Relaxed structures: R-3m PtTe(0001) on P-3m1 PtTe2(0001)

1 cell of PtTe(0001) on 1 of PtTe2(0001), with [2-1-10] along [11-20]; the film is strained by +2.1% and +2.1% in the plane and −2.3% along its normal. The learned potential PET-MAD placed the film on the substrate, for up to three pairs of terminations. DFT then relaxed up to 6 Å on each side of the interface, with the rest of the substrate held and the rest of the film rigid, and the same atoms of each slab alone.

The interface (7 Pt and 10 Te atoms), relaxed in r2SCAN+rVV10:
17
Lattice="4.0424 0 0 -2.0212 3.5008 0 0 0 40.32" pbc="T T F"
Te 2.017 1.163 6.937
Pt 2.018 3.496 8.319
Te -0.004 2.33 9.678
Te 2.021 1.167 12.327
Pt 0 0 13.69
Te 0 2.334 15.053
Te 2.018 1.177 17.661
Pt -0.002 0.009 19.007
Te 0.004 2.34 20.394
Te 2.039 1.174 23.004
Pt 0.02 0.005 24.2
Pt 0.019 2.34 25.632
Te 2.043 1.172 26.835
Te -0.004 0.021 29.529
Pt -0.003 2.353 30.73
Pt 2.019 1.185 32.188
Te -0.002 0.017 33.358

The slab of P-3m1 PtTe2(0001) alone (3 Pt and 6 Te atoms), relaxed in r2SCAN+rVV10:
9
Lattice="4.0424 0 0 -2.0212 3.5008 0 0 0 26.88" pbc="T T F"
Te 2.017 1.163 6.684
Pt 2.018 3.496 8.066
Te -0.004 2.33 9.425
Te 2.021 1.167 12.075
Pt 0 0 13.438
Te 0 2.334 14.8
Te 2.02 1.17 17.447
Pt 0 0.003 18.789
Te 0 2.336 20.173

The strained slab of R-3m PtTe(0001) alone (4 Pt and 4 Te atoms), relaxed in r2SCAN+rVV10:
8
Lattice="4.0424 0 0 -2.0212 3.5008 0 0 0 24" pbc="T T F"
Te 2.067 1.159 6.827
Pt -1.974 3.492 8.016
Pt 0.047 2.326 9.447
Te 2.077 1.154 10.66
Te 0.022 0.008 13.349
Pt 0.024 2.34 14.55
Pt 2.045 1.172 16.009
Te 0.024 0.004 17.178
